Relaxed surfaces of Ti8O13 (R-3)

Miller indices refer to the conventional cell with roughly a = 7.7 Å, c = 14.0 Å. A slab's termination, or an adsorbate's site, needn't be the most stable one. Unless it was free, the lattice is the bulk crystal's, which may come from another functional.

A (11-23) slab with OH added as an adsorbate (1 H, 79 O and 48 Ti atoms, net moment 1 μB), relaxed in r2SCAN+U with the first 42 atoms held:
128
Lattice="13.0699 0 0 -4.7821 12.831 0 0 0 23.1509" pbc="T T F"
O -0.909 12.677 6.106
O 5.661 12.792 6.149
O 6.466 1.33 6.334
O 2.58 2.435 6.291
O -0.12 1.181 6.356
O 9.236 2.48 6.486
Ti 4.357 1.793 6.565
Ti 10.975 1.77 6.693
O -1.143 3.409 6.661
O 5.32 3.569 6.759
O 1.026 4.772 6.833
Ti 0.89 2.758 6.861
Ti 7.484 2.793 6.921
O 7.499 4.82 6.883
O 3.966 6.293 6.917
O 10.422 6.343 6.862
O -1.118 9.877 7.196
O 5.393 9.914 7.201
Ti -0.904 5.277 7.337
Ti 5.583 5.253 7.327
Ti 2.002 6.309 7.327
Ti 8.56 6.357 7.31
O -0.06 7.265 7.419
O 6.459 7.261 7.413
Ti -2.031 8.174 7.394
Ti 4.497 8.201 7.395
O 2.483 8.422 7.466
O 9.008 8.478 7.491
Ti 0.743 9.293 7.593
Ti 7.287 9.33 7.602
Ti -0.971 11.893 7.621
Ti 5.516 11.898 7.651
Ti 0.277 0.239 8.024
Ti 6.722 0.264 8.006
O 0.968 11.269 7.966
O 7.456 11.307 7.969
O -2.789 12.224 8.224
O 3.734 12.247 8.199
O 4.681 0.835 8.293
O 11.157 0.968 8.341
O 0.892 2.124 8.569
O 7.415 2.131 8.596
O 5.625 5.164 9.115
O -0.931 5.171 9.155
O 1.77 6.521 9.3
O 8.317 6.555 9.289
O 4.546 7.892 9.336
O -1.988 7.899 9.352
Ti -0.297 7.091 9.523
Ti 6.253 7.099 9.537
O 0.602 8.929 9.556
O 7.12 8.942 9.561
Ti 2.659 8.384 9.688
Ti 9.194 8.389 9.68
O 5.718 11.781 9.917
O -3.733 10.276 10.002
O 2.815 10.263 10.037
O -0.81 11.761 9.964
Ti 0.873 10.836 10.093
Ti 7.409 10.84 10.084
O 0.003 0.007 10.329
O 6.537 0 10.343
Ti -2.753 11.896 10.268
Ti 3.759 11.903 10.314
Ti 4.527 0.914 10.386
Ti 11.045 0.907 10.42
Ti 0.897 1.989 10.582
Ti 7.428 1.997 10.604
O 5.497 2.561 10.648
O 2.571 1.043 10.732
O 9.103 1.041 10.718
O 12.024 2.544 10.66
Ti -0.924 4.399 11
Ti 5.659 4.437 11.005
O 1.131 3.909 11.149
O 7.719 3.901 11.124
Ti 2.09 5.72 11.153
Ti 8.595 5.763 11.165
O 3.758 4.903 11.355
O 10.306 4.969 11.376
O 6.526 6.284 11.399
O -0.07 6.365 11.442
O 2.656 7.629 11.539
O 9.219 7.677 11.556
O 0.813 10.691 12.088
O 7.451 10.697 12.09
O 4.524 0.618 12.448
O -2.876 11.87 12.352
O 3.637 11.953 12.447
O 11.086 0.582 12.464
O 0.829 1.52 12.698
O 7.36 1.558 12.714
Ti 1.598 12.602 12.681
Ti 8.038 12.58 12.665
Ti 2.795 0.905 13.023
Ti 9.262 0.844 13.054
Ti 1.045 3.462 13.103
Ti 7.603 3.531 13.092
O -0.677 4.372 13.238
O 5.838 4.364 13.185
Ti 3.828 4.64 13.316
Ti 10.355 4.65 13.317
O 1.77 5.544 13.313
O 8.406 5.562 13.295
Ti -0.168 6.425 13.282
Ti 6.283 6.51 13.384
Ti 2.647 7.563 13.369
Ti 9.244 7.562 13.367
O 2.904 2.919 13.501
O 9.454 2.952 13.486
O -1.986 6.533 13.753
O 4.387 6.477 13.818
O 0.671 7.97 13.849
O 7.301 8.035 13.834
Ti 0.822 10.071 13.752
Ti 7.427 10.051 13.783
O 2.783 9.463 13.869
O 9.4 9.419 14.036
Ti -2.648 11.055 14.013
O -1.006 10.299 14.194
O 5.634 10.312 14.219
Ti 3.943 10.974 14.347
O 8.359 11.629 14.334
O 1.548 11.694 14.312
O 2.64 0.017 14.543
O 9.18 0.096 14.603
O 3.608 10.841 16.133
H 3.128 11.565 16.544

A (11-23) slab with OH added as an adsorbate (1 H, 79 O and 48 Ti atoms, net moment 1 μB), relaxed in r2SCAN+U with the first 42 atoms held:
128
Lattice="13.0699 0 0 -4.7821 12.831 0 0 0 23.1509" pbc="T T F"
O -0.909 12.677 6.106
O 5.661 12.792 6.149
O 6.466 1.33 6.334
O 2.58 2.435 6.291
O -0.12 1.181 6.356
O 9.236 2.48 6.486
Ti 4.357 1.793 6.565
Ti 10.975 1.77 6.693
O -1.143 3.409 6.661
O 5.32 3.569 6.759
O 1.026 4.772 6.833
Ti 0.89 2.758 6.861
Ti 7.484 2.793 6.921
O 7.499 4.82 6.883
O 3.966 6.293 6.917
O 10.422 6.343 6.862
O -1.118 9.877 7.196
O 5.393 9.914 7.201
Ti -0.904 5.277 7.337
Ti 5.583 5.253 7.327
Ti 2.002 6.309 7.327
Ti 8.56 6.357 7.31
O -0.06 7.265 7.419
O 6.459 7.261 7.413
Ti -2.031 8.174 7.394
Ti 4.497 8.201 7.395
O 2.483 8.422 7.466
O 9.008 8.478 7.491
Ti 0.743 9.293 7.593
Ti 7.287 9.33 7.602
Ti -0.971 11.893 7.621
Ti 5.516 11.898 7.651
Ti 0.277 0.239 8.024
Ti 6.722 0.264 8.006
O 0.968 11.269 7.966
O 7.456 11.307 7.969
O -2.789 12.224 8.224
O 3.734 12.247 8.199
O 4.681 0.835 8.293
O 11.157 0.968 8.341
O 0.892 2.124 8.569
O 7.415 2.131 8.596
O 5.618 5.162 9.114
O -0.912 5.165 9.151
O 1.781 6.536 9.295
O 8.312 6.552 9.286
O 4.542 7.889 9.334
O -1.988 7.906 9.351
Ti -0.298 7.082 9.544
Ti 6.253 7.097 9.534
O 0.61 8.93 9.556
O 7.115 8.943 9.562
Ti 2.657 8.38 9.684
Ti 9.193 8.381 9.682
O 5.718 11.79 9.926
O -3.736 10.272 10.004
O 2.817 10.262 10.041
O -0.809 11.755 9.961
Ti 0.875 10.834 10.081
Ti 7.406 10.841 10.083
O 0.001 -0.001 10.336
Ti -2.756 11.891 10.259
Ti 3.768 11.903 10.314
O 1.757 12.825 10.346
Ti 4.524 0.905 10.388
Ti 11.053 0.934 10.42
Ti 0.891 1.992 10.58
Ti 7.413 1.992 10.607
O 5.481 2.558 10.649
O 2.571 1.031 10.748
O 9.1 1.051 10.744
O 12.026 2.551 10.671
Ti -0.896 4.443 11.021
Ti 5.634 4.438 11.001
O 1.176 3.881 11.122
O 7.688 3.891 11.135
Ti 2.04 5.724 11.161
Ti 8.596 5.74 11.157
O 10.283 4.912 11.345
O 3.757 4.942 11.358
O -0.018 6.275 11.417
O 6.517 6.286 11.391
O 2.666 7.654 11.559
O 9.212 7.656 11.554
O 0.81 10.674 12.08
O 7.452 10.702 12.095
O -2.872 11.861 12.341
O 4.534 0.597 12.453
O 11.085 0.592 12.467
O 3.655 11.957 12.456
O 0.835 1.517 12.701
O 7.335 1.54 12.72
Ti 1.612 12.566 12.687
Ti 8.041 12.596 12.652
Ti 2.804 0.916 13.009
Ti 9.27 0.883 13.034
Ti 1.018 3.484 13.084
Ti 7.562 3.526 13.099
O -0.705 4.335 13.207
O 5.809 4.404 13.203
Ti 3.781 4.638 13.3
Ti 10.34 4.636 13.301
O 8.363 5.546 13.281
O 1.834 5.553 13.273
Ti 2.746 7.659 13.347
Ti -0.229 6.457 13.401
Ti 6.283 6.513 13.357
Ti 9.206 7.535 13.368
O 2.909 2.918 13.482
O 9.414 2.93 13.478
O 3.008 9.385 13.733
Ti 0.769 10.031 13.733
O -2.103 6.474 13.824
O 4.327 6.566 13.765
O 0.857 8.003 13.845
O 7.265 8.046 13.842
Ti 7.463 10.051 13.782
O 9.403 9.414 14.031
Ti -2.674 11.071 13.993
O -0.999 10.262 14.166
O 5.697 10.389 14.286
Ti 4.02 11.05 14.346
O 1.605 11.592 14.309
O 8.404 11.641 14.324
O 2.66 0.005 14.528
O 9.211 0.116 14.596
O 3.594 10.792 16.104
H 2.87 11.324 16.449

A (11-23) slab with OH added as an adsorbate (1 H, 79 O and 48 Ti atoms, net moment 1 μB), relaxed in r2SCAN+U with the first 42 atoms held:
128
Lattice="13.0699 0 0 -4.7821 12.831 0 0 0 23.1509" pbc="T T F"
O -0.909 12.677 6.106
O 5.661 12.792 6.149
O 6.466 1.33 6.334
O 2.58 2.435 6.291
O -0.12 1.181 6.356
O 9.236 2.48 6.486
Ti 4.357 1.793 6.565
Ti 10.975 1.77 6.693
O -1.143 3.409 6.661
O 5.32 3.569 6.759
O 1.026 4.772 6.833
Ti 0.89 2.758 6.861
Ti 7.484 2.793 6.921
O 7.499 4.82 6.883
O 3.966 6.293 6.917
O 10.422 6.343 6.862
O -1.118 9.877 7.196
O 5.393 9.914 7.201
Ti -0.904 5.277 7.337
Ti 5.583 5.253 7.327
Ti 2.002 6.309 7.327
Ti 8.56 6.357 7.31
O -0.06 7.265 7.419
O 6.459 7.261 7.413
Ti -2.031 8.174 7.394
Ti 4.497 8.201 7.395
O 2.483 8.422 7.466
O 9.008 8.478 7.491
Ti 0.743 9.293 7.593
Ti 7.287 9.33 7.602
Ti -0.971 11.893 7.621
Ti 5.516 11.898 7.651
Ti 0.277 0.239 8.024
Ti 6.722 0.264 8.006
O 0.968 11.269 7.966
O 7.456 11.307 7.969
O -2.789 12.224 8.224
O 3.734 12.247 8.199
O 4.681 0.835 8.293
O 11.157 0.968 8.341
O 0.892 2.124 8.569
O 7.415 2.131 8.596
O 5.633 5.205 9.114
O -0.913 5.168 9.151
O 1.79 6.529 9.311
O 8.311 6.563 9.284
O 4.442 7.931 9.339
O -1.966 7.939 9.358
Ti -0.3 7.068 9.544
Ti 6.269 7.13 9.558
O 0.72 8.895 9.553
O 7.083 8.939 9.57
Ti 9.199 8.38 9.689
Ti 2.665 8.314 9.883
O 5.717 11.782 9.916
O -3.745 10.272 9.995
O -0.804 11.736 9.965
O 2.844 10.213 10.089
Ti 0.891 10.832 10.091
Ti 7.407 10.853 10.086
O 13.069 0 10.326
Ti -2.757 11.892 10.265
Ti 3.766 11.891 10.326
O 1.762 12.807 10.319
Ti 4.522 0.896 10.388
Ti 11.051 0.933 10.421
Ti 0.891 1.995 10.585
Ti 7.419 1.987 10.602
O 5.481 2.551 10.625
O 2.567 1.024 10.732
O 9.098 1.039 10.724
O 12.028 2.553 10.666
Ti -0.896 4.441 11.032
Ti 5.636 4.423 11
O 1.182 3.886 11.131
O 7.693 3.888 11.118
Ti 2.045 5.726 11.168
Ti 8.594 5.74 11.155
O 10.284 4.922 11.337
O 3.765 4.965 11.35
O -0.014 6.273 11.407
O 6.501 6.279 11.385
O 9.204 7.658 11.549
O 2.624 7.68 11.571
O 0.817 10.682 12.083
O 7.446 10.706 12.091
O -2.889 11.864 12.344
O 4.522 0.606 12.444
O 11.079 0.589 12.463
O 3.646 11.957 12.46
O 0.83 1.524 12.695
O 7.339 1.544 12.703
Ti 1.596 12.581 12.702
Ti 8.038 12.596 12.663
Ti 2.79 0.917 13.016
Ti 9.263 0.871 13.041
Ti 1.021 3.5 13.096
Ti 7.576 3.516 13.086
O -0.708 4.34 13.204
O 5.819 4.355 13.17
Ti 3.798 4.623 13.295
Ti 10.344 4.642 13.297
O 1.849 5.542 13.27
O 8.354 5.547 13.273
Ti -0.237 6.499 13.398
Ti 6.305 6.483 13.372
Ti 9.2 7.543 13.371
O 2.907 2.911 13.484
O 9.423 2.932 13.472
Ti 2.782 7.642 13.538
Ti 0.784 10.043 13.745
O -2.125 6.475 13.821
O 4.394 6.488 13.822
O 7.263 8.042 13.849
Ti 7.435 10.054 13.783
O 0.753 8.038 13.851
O 2.873 9.467 13.862
O 9.386 9.421 14.026
Ti -2.674 11.065 14.001
O -1.015 10.294 14.169
O 5.654 10.363 14.254
O 8.369 11.638 14.332
O 1.557 11.658 14.32
Ti 3.978 11.042 14.373
O 2.636 0.016 14.533
O 9.184 0.132 14.607
O 3.632 10.865 16.158
H 3.077 11.534 16.569

A (11-23) slab with O added as an adsorbate (79 O and 48 Ti atoms, net moment 2 μB), relaxed in r2SCAN+U with the first 42 atoms held:
127
Lattice="13.0699 0 0 -4.7821 12.831 0 0 0 23.1509" pbc="T T F"
O -0.909 12.677 6.106
O 5.661 12.792 6.149
O 6.466 1.33 6.334
O 2.58 2.435 6.291
O -0.12 1.181 6.356
O 9.236 2.48 6.486
Ti 4.357 1.793 6.565
Ti 10.975 1.77 6.693
O -1.143 3.409 6.661
O 5.32 3.569 6.759
O 1.026 4.772 6.833
Ti 0.89 2.758 6.861
Ti 7.484 2.793 6.921
O 7.499 4.82 6.883
O 3.966 6.293 6.917
O 10.422 6.343 6.862
O -1.118 9.877 7.196
O 5.393 9.914 7.201
Ti -0.904 5.277 7.337
Ti 5.583 5.253 7.327
Ti 2.002 6.309 7.327
Ti 8.56 6.357 7.31
O -0.06 7.265 7.419
O 6.459 7.261 7.413
Ti -2.031 8.174 7.394
Ti 4.497 8.201 7.395
O 2.483 8.422 7.466
O 9.008 8.478 7.491
Ti 0.743 9.293 7.593
Ti 7.287 9.33 7.602
Ti -0.971 11.893 7.621
Ti 5.516 11.898 7.651
Ti 0.277 0.239 8.024
Ti 6.722 0.264 8.006
O 0.968 11.269 7.966
O 7.456 11.307 7.969
O -2.789 12.224 8.224
O 3.734 12.247 8.199
O 4.681 0.835 8.293
O 11.157 0.968 8.341
O 0.892 2.124 8.569
O 7.415 2.131 8.596
O 5.618 5.159 9.115
O -0.911 5.162 9.151
O 1.784 6.54 9.302
O 8.312 6.547 9.286
O 4.541 7.883 9.335
O -1.985 7.907 9.35
Ti -0.298 7.08 9.545
Ti 6.255 7.095 9.536
O 0.611 8.931 9.561
O 7.115 8.94 9.563
Ti 2.661 8.381 9.696
Ti 9.193 8.378 9.686
O 5.714 11.797 9.919
O -3.74 10.269 10.006
O 2.82 10.268 10.028
O -0.805 11.744 9.966
Ti 0.882 10.835 10.073
Ti 7.394 10.838 10.105
O 6.527 0.006 10.286
Ti -2.76 11.882 10.258
Ti 3.742 11.933 10.278
O -4.775 12.824 10.338
Ti 4.541 0.891 10.379
Ti 11.049 0.927 10.425
Ti 0.902 1.982 10.585
Ti 7.397 1.991 10.607
O 9.09 1.082 10.718
O 12.042 2.537 10.682
O 5.464 2.557 10.652
O 2.588 1.021 10.768
Ti -0.89 4.43 11.018
Ti 5.629 4.442 11.005
O 1.188 3.879 11.125
O 7.677 3.884 11.141
Ti 2.039 5.737 11.172
Ti 8.599 5.725 11.156
O 10.283 4.887 11.342
O 3.756 4.96 11.364
O -0.02 6.266 11.417
O 6.519 6.282 11.394
O 9.228 7.635 11.547
O 2.673 7.679 11.585
O 0.885 10.737 12.104
O 7.429 10.707 12.109
O -2.86 11.84 12.335
O 3.478 12.039 12.34
O 4.614 0.524 12.445
O 11.07 0.566 12.466
O 0.861 1.499 12.71
Ti 1.648 12.547 12.703
Ti 8.041 12.571 12.658
O 7.263 1.515 12.763
Ti 2.827 0.912 13.004
Ti 9.261 0.856 13.047
Ti 1.025 3.468 13.082
Ti 7.549 3.511 13.102
O -0.701 4.31 13.203
O 5.804 4.401 13.205
Ti 3.784 4.646 13.305
Ti 10.336 4.604 13.296
O 8.365 5.52 13.274
O 1.831 5.562 13.288
Ti -0.241 6.44 13.399
Ti 6.288 6.511 13.364
Ti 9.223 7.517 13.365
Ti 2.726 7.653 13.377
O 2.932 2.906 13.458
O 9.392 2.898 13.461
O -2.109 6.436 13.827
O 4.324 6.566 13.772
O 0.805 8.017 13.792
O 7.297 8.025 13.846
Ti 0.791 10.034 13.766
Ti 7.418 10.042 13.823
O 2.919 9.368 13.881
O 9.479 9.387 14.003
Ti -2.696 11.047 13.985
O -0.932 10.306 14.187
O 8.447 11.625 14.329
O 1.642 11.687 14.296
O 5.773 10.351 14.384
O 2.687 0.022 14.502
O 9.184 0.098 14.579
Ti 3.959 10.971 14.699
O 3.674 10.698 16.267

A (11-23) slab with O added as an adsorbate (79 O and 48 Ti atoms), relaxed in r2SCAN+U with the first 42 atoms held:
127
Lattice="13.0699 0 0 -4.7821 12.831 0 0 0 23.1509" pbc="T T F"
O -0.909 12.677 6.106
O 5.661 12.792 6.149
O 6.466 1.33 6.334
O 2.58 2.435 6.291
O -0.12 1.181 6.356
O 9.236 2.48 6.486
Ti 4.357 1.793 6.565
Ti 10.975 1.77 6.693
O -1.143 3.409 6.661
O 5.32 3.569 6.759
O 1.026 4.772 6.833
Ti 0.89 2.758 6.861
Ti 7.484 2.793 6.921
O 7.499 4.82 6.883
O 3.966 6.293 6.917
O 10.422 6.343 6.862
O -1.118 9.877 7.196
O 5.393 9.914 7.201
Ti -0.904 5.277 7.337
Ti 5.583 5.253 7.327
Ti 2.002 6.309 7.327
Ti 8.56 6.357 7.31
O -0.06 7.265 7.419
O 6.459 7.261 7.413
Ti -2.031 8.174 7.394
Ti 4.497 8.201 7.395
O 2.483 8.422 7.466
O 9.008 8.478 7.491
Ti 0.743 9.293 7.593
Ti 7.287 9.33 7.602
Ti -0.971 11.893 7.621
Ti 5.516 11.898 7.651
Ti 0.277 0.239 8.024
Ti 6.722 0.264 8.006
O 0.968 11.269 7.966
O 7.456 11.307 7.969
O -2.789 12.224 8.224
O 3.734 12.247 8.199
O 4.681 0.835 8.293
O 11.157 0.968 8.341
O 0.892 2.124 8.569
O 7.415 2.131 8.596
O 5.623 5.179 9.114
O -0.932 5.161 9.152
O 1.752 6.462 9.31
O 8.311 6.557 9.294
O 4.515 7.925 9.335
O -1.967 7.92 9.356
Ti -0.284 7.052 9.545
Ti 6.259 7.106 9.548
O 0.728 8.898 9.552
O 7.12 8.938 9.562
Ti 9.202 8.374 9.694
Ti 2.67 8.276 9.783
O 5.639 11.73 9.931
O -3.746 10.267 10.004
O -0.78 11.735 9.976
O 2.896 10.315 10.058
Ti 0.928 10.829 10.104
Ti 7.405 10.834 10.113
O 1.825 12.812 10.236
Ti -2.737 11.88 10.267
Ti 3.769 11.898 10.322
O 8.276 12.811 10.333
Ti 4.538 0.892 10.382
Ti 11.058 0.941 10.421
O 9.134 1.101 10.635
Ti 0.896 1.983 10.592
Ti 7.436 1.997 10.59
O 5.489 2.542 10.624
O 2.581 1.014 10.748
O 12.038 2.548 10.673
Ti -0.9 4.431 11.028
Ti 5.629 4.423 10.999
O 7.695 3.893 11.121
O 1.163 3.864 11.157
Ti 2.044 5.723 11.199
Ti 8.582 5.725 11.167
O 10.278 4.917 11.348
O 3.757 4.933 11.359
O -0.023 6.265 11.423
O 6.503 6.276 11.396
O 2.651 7.648 11.625
O 9.223 7.655 11.58
O 0.887 10.65 12.102
O 7.392 10.698 12.099
O 3.641 12.019 12.175
O -2.844 11.835 12.339
O 4.558 0.585 12.44
O 11.105 0.566 12.456
O 0.832 1.487 12.702
O 7.358 1.531 12.675
Ti 1.643 12.548 12.689
Ti 8.072 12.536 12.685
Ti 9.289 0.833 13.029
Ti 2.82 0.918 12.996
Ti 1.014 3.468 13.116
Ti 7.555 3.481 13.081
O -0.731 4.344 13.227
O 5.821 4.332 13.167
Ti 3.792 4.625 13.312
Ti 10.315 4.588 13.297
O 1.816 5.484 13.322
O 8.361 5.554 13.27
Ti -0.265 6.454 13.401
Ti 6.278 6.454 13.387
Ti 9.271 7.58 13.373
O 2.905 2.879 13.477
O 9.421 2.907 13.475
Ti 2.636 7.513 13.462
O 4.414 6.449 13.847
O -2.223 6.495 13.795
O 7.376 7.982 13.81
Ti 0.895 10.008 13.783
Ti 7.334 10.011 13.815
O 0.674 7.99 13.876
O 9.589 9.268 13.909
Ti -2.582 11.069 14.003
O 2.769 9.359 14.076
O -0.934 10.345 14.227
O 5.701 10.283 14.34
O 8.438 11.497 14.33
O 1.724 11.643 14.312
O 2.657 0.012 14.52
O 9.147 0.04 14.527
Ti 3.834 10.913 14.783
O 3.732 10.718 16.382

A (11-23) slab with O added as an adsorbate (79 O and 48 Ti atoms), relaxed in r2SCAN+U with the first 42 atoms held:
127
Lattice="13.0699 0 0 -4.7821 12.831 0 0 0 23.1509" pbc="T T F"
O -0.909 12.677 6.106
O 5.661 12.792 6.149
O 6.466 1.33 6.334
O 2.58 2.435 6.291
O -0.12 1.181 6.356
O 9.236 2.48 6.486
Ti 4.357 1.793 6.565
Ti 10.975 1.77 6.693
O -1.143 3.409 6.661
O 5.32 3.569 6.759
O 1.026 4.772 6.833
Ti 0.89 2.758 6.861
Ti 7.484 2.793 6.921
O 7.499 4.82 6.883
O 3.966 6.293 6.917
O 10.422 6.343 6.862
O -1.118 9.877 7.196
O 5.393 9.914 7.201
Ti -0.904 5.277 7.337
Ti 5.583 5.253 7.327
Ti 2.002 6.309 7.327
Ti 8.56 6.357 7.31
O -0.06 7.265 7.419
O 6.459 7.261 7.413
Ti -2.031 8.174 7.394
Ti 4.497 8.201 7.395
O 2.483 8.422 7.466
O 9.008 8.478 7.491
Ti 0.743 9.293 7.593
Ti 7.287 9.33 7.602
Ti -0.971 11.893 7.621
Ti 5.516 11.898 7.651
Ti 0.277 0.239 8.024
Ti 6.722 0.264 8.006
O 0.968 11.269 7.966
O 7.456 11.307 7.969
O -2.789 12.224 8.224
O 3.734 12.247 8.199
O 4.681 0.835 8.293
O 11.157 0.968 8.341
O 0.892 2.124 8.569
O 7.415 2.131 8.596
O 5.622 5.162 9.114
O -0.912 5.16 9.151
O 1.78 6.533 9.298
O 8.316 6.552 9.293
O -1.996 7.889 9.349
O 4.54 7.886 9.336
Ti -0.294 7.078 9.541
Ti 6.251 7.098 9.533
O 0.606 8.927 9.558
O 7.123 8.937 9.559
Ti 2.658 8.381 9.7
Ti 9.194 8.382 9.688
O 5.721 11.787 9.904
O -3.735 10.264 10.013
O 2.815 10.258 10.036
O -0.808 11.751 9.968
Ti 0.88 10.832 10.09
Ti 7.395 10.84 10.095
O 6.53 0.001 10.319
Ti -2.754 11.884 10.256
Ti 3.757 11.922 10.288
O -4.774 12.819 10.348
Ti 4.535 0.903 10.386
Ti 11.05 0.918 10.429
Ti 0.885 1.98 10.588
Ti 7.425 1.987 10.606
O 5.48 2.558 10.65
O 9.107 1.08 10.659
O 12.03 2.545 10.688
O 2.576 1.03 10.766
Ti -0.901 4.432 11.014
Ti 5.636 4.431 10.994
O 1.169 3.875 11.137
O 7.691 3.894 11.14
Ti 2.043 5.719 11.163
Ti 8.588 5.726 11.159
O 10.283 4.918 11.348
O 3.757 4.934 11.352
O -0.02 6.273 11.412
O 6.515 6.289 11.394
O 2.665 7.651 11.578
O 9.228 7.664 11.579
O 0.839 10.661 12.101
O 7.413 10.694 12.095
O -2.844 11.851 12.337
O 3.637 12.012 12.334
O 4.549 0.586 12.456
O 11.088 0.558 12.473
O 0.826 1.506 12.713
O 7.332 1.531 12.72
Ti 1.658 12.538 12.682
Ti 8.038 12.553 12.669
Ti 2.821 0.916 12.98
Ti 9.244 0.755 13.059
Ti 1.005 3.467 13.092
Ti 7.562 3.49 13.099
O -0.715 4.376 13.223
O 5.818 4.396 13.195
Ti 3.787 4.618 13.292
Ti 10.316 4.6 13.299
O 1.842 5.55 13.277
O 8.375 5.586 13.271
Ti -0.258 6.454 13.378
Ti 6.276 6.48 13.358
Ti 2.715 7.598 13.373
Ti 9.268 7.579 13.364
O 2.902 2.905 13.465
O 9.404 2.953 13.498
O -2.197 6.526 13.78
O 4.337 6.535 13.765
O 0.793 7.971 13.815
O 7.359 7.99 13.793
Ti 0.818 10.013 13.76
Ti 7.364 10.022 13.803
O 2.934 9.293 13.877
O 9.554 9.278 13.921
Ti -2.623 11.094 13.991
O -0.953 10.294 14.2
O 5.736 10.32 14.334
O 8.461 11.527 14.323
O 1.717 11.551 14.318
O -2.112 12.83 14.515
O 9.156 0.076 14.633
Ti 3.873 10.958 14.711
O 3.685 10.623 16.281

A (11-23) slab (78 O and 48 Ti atoms, net moment 2 μB), relaxed in r2SCAN+U with the first 42 atoms held:
126
Lattice="13.0699 0 0 -4.7821 12.831 0 0 0 23.1509" pbc="T T F"
O -0.909 12.677 6.106
O 5.661 12.792 6.149
O 6.466 1.33 6.334
O 2.58 2.435 6.291
O -0.12 1.181 6.356
O 9.236 2.48 6.486
Ti 4.357 1.793 6.565
Ti 10.975 1.77 6.693
O -1.143 3.409 6.661
O 5.32 3.569 6.759
O 1.026 4.772 6.833
Ti 0.89 2.758 6.861
Ti 7.484 2.793 6.921
O 7.499 4.82 6.883
O 3.966 6.293 6.917
O 10.422 6.343 6.862
O -1.118 9.877 7.196
O 5.393 9.914 7.201
Ti -0.904 5.277 7.337
Ti 5.583 5.253 7.327
Ti 2.002 6.309 7.327
Ti 8.56 6.357 7.31
O -0.06 7.265 7.419
O 6.459 7.261 7.413
Ti -2.031 8.174 7.394
Ti 4.497 8.201 7.395
O 2.483 8.422 7.466
O 9.008 8.478 7.491
Ti 0.743 9.293 7.593
Ti 7.287 9.33 7.602
Ti -0.971 11.893 7.621
Ti 5.516 11.898 7.651
Ti 0.277 0.239 8.024
Ti 6.722 0.264 8.006
O 0.968 11.269 7.966
O 7.456 11.307 7.969
O -2.789 12.224 8.224
O 3.734 12.247 8.199
O 4.681 0.835 8.293
O 11.157 0.968 8.341
O 0.892 2.124 8.569
O 7.415 2.131 8.596
O 5.619 5.165 9.113
O -0.912 5.161 9.151
O 1.78 6.532 9.294
O 8.316 6.556 9.293
O -1.998 7.889 9.348
O 4.55 7.903 9.338
Ti -0.294 7.079 9.543
Ti 6.248 7.099 9.537
O 0.599 8.929 9.559
O 7.126 8.941 9.56
Ti 2.655 8.376 9.691
Ti 9.195 8.385 9.687
O 5.717 11.787 9.913
O -3.736 10.269 10.018
O 2.813 10.267 10.023
O -0.809 11.759 9.972
Ti 0.875 10.825 10.1
Ti 7.4 10.841 10.091
Ti -2.753 11.892 10.262
Ti 3.763 11.908 10.279
O 1.753 12.828 10.337
Ti 4.525 0.91 10.381
Ti 11.055 0.927 10.429
O 8.289 12.823 10.35
Ti 0.883 1.994 10.586
Ti 7.422 1.989 10.603
O 5.486 2.556 10.638
O 9.109 1.061 10.726
O 12.021 2.553 10.68
O 2.567 1.038 10.757
Ti -0.898 4.443 11.019
Ti 5.635 4.434 10.996
O 1.164 3.882 11.135
O 7.702 3.893 11.121
Ti 2.053 5.737 11.166
Ti 8.584 5.731 11.157
O 3.757 4.932 11.349
O 10.28 4.922 11.352
O -0.019 6.276 11.411
O 6.516 6.28 11.395
O 2.659 7.655 11.562
O 9.228 7.666 11.579
O 0.833 10.652 12.104
O 7.412 10.698 12.101
O -2.858 11.86 12.343
O 4.527 0.612 12.449
O 3.641 11.971 12.369
O 11.1 0.577 12.476
O 0.818 1.517 12.706
O 7.347 1.55 12.714
Ti 1.597 12.587 12.666
Ti 8.063 12.563 12.67
Ti 2.799 0.949 12.992
Ti 9.282 0.866 13.047
Ti 1.013 3.497 13.096
Ti 7.554 3.504 13.083
O -0.725 4.372 13.229
O 5.822 4.356 13.178
Ti 3.793 4.649 13.301
Ti 10.323 4.608 13.297
O 1.82 5.525 13.29
O 8.374 5.573 13.271
Ti -0.254 6.481 13.381
Ti 6.276 6.472 13.375
Ti 2.635 7.54 13.382
Ti 9.273 7.585 13.364
O 2.896 2.911 13.481
O 9.422 2.928 13.491
O -2.211 6.521 13.79
O 4.41 6.48 13.827
O 7.379 7.99 13.811
Ti 0.832 10.044 13.781
Ti 7.392 10.015 13.791
O 0.688 8.022 13.869
O 9.55 9.295 13.91
Ti -2.611 11.11 14.006
O 2.801 9.403 14.069
Ti 3.905 10.988 14.105
O -0.964 10.35 14.255
O 5.725 10.277 14.322
O 8.442 11.528 14.336
O 1.659 11.674 14.294
O 2.641 0.034 14.526
O 9.212 0.051 14.568
